Relaxed point defects in MgIn2N2 (R-3m)

Each is one defect in a periodic cell, named by the atoms that it adds and removes. Nearby atoms may have rearranged, and its site needn't be the most stable one. Unless it was free, the lattice is the bulk crystal's, which may come from another functional.

One N vacancy (In24Mg12N23, charge +3), relaxed in r2SCAN:
59
Lattice="-4.958 8.5875 0 -6.6107 1.9083 -7.6945 -8.2634 0.9542 7.6945" pbc="T T T"
N -8.275 2.876 -6.415
N -9.89 5.748 -6.372
N -11.567 8.587 -6.409
In -9.927 3.815 -5.253
In -6.621 3.826 -5.326
In -13.229 9.548 -5.341
In -9.922 9.539 -5.322
In -11.582 6.682 -5.242
In -8.249 6.687 -5.245
In -9.933 3.812 -2.451
In -6.619 3.94 -2.537
In -11.574 6.657 -2.45
In -13.316 9.48 -2.524
In -9.815 9.468 -2.513
In -8.263 6.671 -2.43
N -3.357 1.901 -1.31
N -8.249 4.723 -1.301
N -4.993 4.708 -1.301
N -11.572 4.761 -1.282
N -9.936 7.645 -1.292
N -6.612 7.623 -1.292
N -13.185 7.676 -1.284
N -14.817 10.491 -1.299
Mg -11.574 2.881 0.012
Mg -13.216 5.704 0.01
Mg -9.944 5.709 0.04
Mg -6.621 5.695 -0.005
Mg -16.501 5.756 0.001
Mg -18.137 8.594 0.008
Mg -14.843 8.598 0.009
Mg -8.286 8.591 -0.005
Mg -8.438 2.97 0.11
Mg -4.784 2.974 0.098
Mg -11.575 8.382 0.109
N -4.986 0.969 1.226
N -6.612 3.797 1.245
N -13.198 9.558 1.241
N -13.223 3.815 1.308
N -9.936 3.834 1.335
N -14.858 6.698 1.29
N -11.57 6.656 1.343
N -8.278 6.677 1.283
N -16.513 9.556 1.304
In -6.611 1.914 2.416
In -9.909 1.905 2.46
In -11.574 4.767 2.477
In -8.247 4.783 2.459
In -13.231 7.642 2.457
In -9.902 7.644 2.455
In -6.609 1.906 5.231
In -11.56 4.769 5.247
In -9.903 1.899 5.257
In -8.264 4.763 5.265
In -13.22 7.635 5.261
In -9.92 7.624 5.262
N -8.267 2.864 6.394
N -9.918 5.72 6.408
N -11.568 8.573 6.398
Mg -13.23 9.543 7.663

One N vacancy (In24Mg12N23, charge +2, atomic moments summing to 0.6 μB), relaxed in r2SCAN:
59
Lattice="-4.958 8.5875 0 -6.6107 1.9083 -7.6945 -8.2634 0.9542 7.6945" pbc="T T T"
N -8.272 2.877 -6.418
N -9.894 5.747 -6.378
N -11.567 8.592 -6.415
In -9.921 3.812 -5.256
In -6.621 3.821 -5.287
In -13.23 9.549 -5.309
In -9.923 9.539 -5.286
In -11.58 6.691 -5.249
In -8.252 6.689 -5.248
In -9.936 3.812 -2.459
In -6.62 3.846 -2.492
In -11.574 6.655 -2.455
In -13.225 9.531 -2.481
In -9.916 9.524 -2.467
In -8.266 6.675 -2.439
N -3.358 1.904 -1.308
N -8.258 4.727 -1.31
N -4.983 4.719 -1.311
N -11.576 4.76 -1.287
N -9.94 7.646 -1.299
N -6.613 7.622 -1.301
N -13.189 7.668 -1.286
N -14.821 10.494 -1.302
Mg -11.598 2.876 0.012
Mg -13.223 5.693 0.011
Mg -9.938 5.708 0.032
Mg -6.617 5.712 -0.011
Mg -16.491 5.751 0.003
Mg -18.14 8.608 0.008
Mg -14.849 8.602 -0.002
Mg -8.282 8.593 -0.011
Mg -4.967 8.587 -0.013
Mg -8.441 2.959 0.091
Mg -4.787 2.973 0.082
Mg -11.571 8.385 0.09
N -4.979 0.964 1.232
N -6.608 3.8 1.241
N -13.205 9.559 1.239
N -13.225 3.818 1.305
N -9.932 3.835 1.33
N -14.858 6.69 1.297
N -11.566 6.659 1.335
N -8.275 6.678 1.277
N -16.515 9.558 1.298
In -6.611 1.913 2.408
In -9.913 1.906 2.456
In -11.576 4.766 2.47
In -8.244 4.786 2.453
In -13.228 7.643 2.452
In -9.898 7.641 2.453
In -6.616 1.901 5.233
In -11.555 4.772 5.244
In -9.92 1.902 5.256
In -8.253 4.778 5.257
In -13.22 7.628 5.255
In -9.903 7.627 5.254
N -8.27 2.869 6.389
N -9.91 5.723 6.402
N -11.561 8.572 6.395

One N vacancy (In48Mg24N47, charge +1), relaxed in r2SCAN:
119
Lattice="-3.3053 9.5417 7.6945 9.916 1.9083 -7.6945 -4.958 10.4959 -7.6945" pbc="T T T"
In 3.309 11.445 -12.96
In 4.957 8.575 -10.165
In 1.646 14.311 -10.16
In 0.024 11.447 -10.142
In 3.378 11.484 -10.133
In 3.316 17.151 -10.144
N 4.959 6.679 -8.998
N 0.014 9.539 -9.004
N 3.336 9.565 -8.997
N 6.577 9.57 -9.001
N -1.638 12.398 -9.004
N 1.701 12.411 -8.999
N 3.317 15.218 -9
N 0.004 15.26 -8.995
N 1.662 18.113 -9.004
Mg 8.264 4.765 -7.706
Mg 3.303 7.607 -7.691
Mg 6.615 7.607 -7.693
Mg -1.645 10.489 -7.707
Mg 1.664 10.495 -7.707
Mg -0.022 13.365 -7.694
Mg 1.634 16.231 -7.694
Mg 4.959 10.294 -7.619
Mg 3.132 13.448 -7.615
N 3.325 11.46 -6.453
N 8.27 2.857 -6.412
N 3.306 5.722 -6.396
N 6.612 5.72 -6.404
N -1.645 8.58 -6.412
N 1.661 8.586 -6.402
N 4.958 8.562 -6.37
N -3.302 11.446 -6.411
N 0.008 11.451 -6.406
N -1.656 14.312 -6.401
N 1.632 14.322 -6.37
N -0.003 17.175 -6.401
N 3.308 17.163 -6.407
N 1.657 20.033 -6.411
In 6.619 3.809 -5.269
In -1.653 6.679 -5.261
In 1.649 6.678 -5.251
In -3.3 9.536 -5.264
In -0.003 9.539 -5.261
In -4.955 12.399 -5.266
In -1.655 12.399 -5.264
In 4.959 12.401 -5.286
In -3.312 15.263 -5.259
In -1.655 18.132 -5.259
In 1.655 18.129 -5.265
In 3.322 3.82 -5.244
In 4.96 6.659 -5.243
In 3.292 9.545 -5.244
In 6.623 9.544 -5.244
In 1.649 12.389 -5.245
In -0.019 15.275 -5.243
In 3.316 15.272 -5.247
In -1.669 6.693 -2.457
In -0.024 9.543 -2.456
In -1.646 12.404 -2.469
In 1.653 12.402 -2.452
In 4.962 12.398 -2.472
In 3.304 15.261 -2.454
In -4.948 18.119 -2.453
In -0.006 3.817 -2.449
In 3.304 3.816 -2.442
In 1.643 6.68 -2.449
In 4.955 6.675 -2.443
In 3.298 9.54 -2.45
In 6.617 9.533 -2.448
In -3.376 9.578 -2.441
In -4.958 12.321 -2.437
In -3.302 15.249 -2.45
In 0.003 15.261 -2.448
In -1.638 18.13 -2.449
N 0.001 1.904 -1.319
N -1.663 4.781 -1.313
N 1.646 4.77 -1.308
N -0.018 7.639 -1.309
N 3.299 7.633 -1.308
N -1.7 10.503 -1.306
N 1.636 10.493 -1.314
N 4.958 10.49 -1.319
N -3.315 13.315 -1.307
N -0.004 13.351 -1.304
N 3.309 13.352 -1.318
N -4.953 16.204 -1.31
N -1.649 16.214 -1.299
N -6.605 19.076 -1.312
Mg 1.65 2.862 -0.008
Mg -0.007 5.728 -0.008
Mg 3.298 5.726 -0.004
Mg -1.665 8.591 -0.012
Mg 1.645 8.588 -0.008
Mg 4.955 8.585 -0.009
Mg 3.309 11.448 -0.012
Mg 0.021 11.455 0.001
Mg -4.955 14.299 -0.013
Mg -1.633 14.324 0.003
Mg 1.656 14.308 -0.005
Mg -6.604 17.167 -0.013
Mg -3.298 17.168 -0.01
Mg -3.135 11.551 0.076
N -3.322 9.548 1.244
N -4.955 12.379 1.243
N -0.003 3.814 1.285
N -1.661 6.679 1.291
N 1.649 6.68 1.294
N -0.006 9.547 1.292
N 3.304 9.541 1.285
N -1.632 12.414 1.323
N 1.656 12.401 1.29
N -3.302 15.257 1.291
In -1.651 4.765 2.436
In -0.002 7.633 2.437
In -1.651 10.481 2.449
In 1.657 10.493 2.436
In -3.316 13.364 2.45
In -1.645 10.49 5.247
Mg -3.303 9.537 7.682
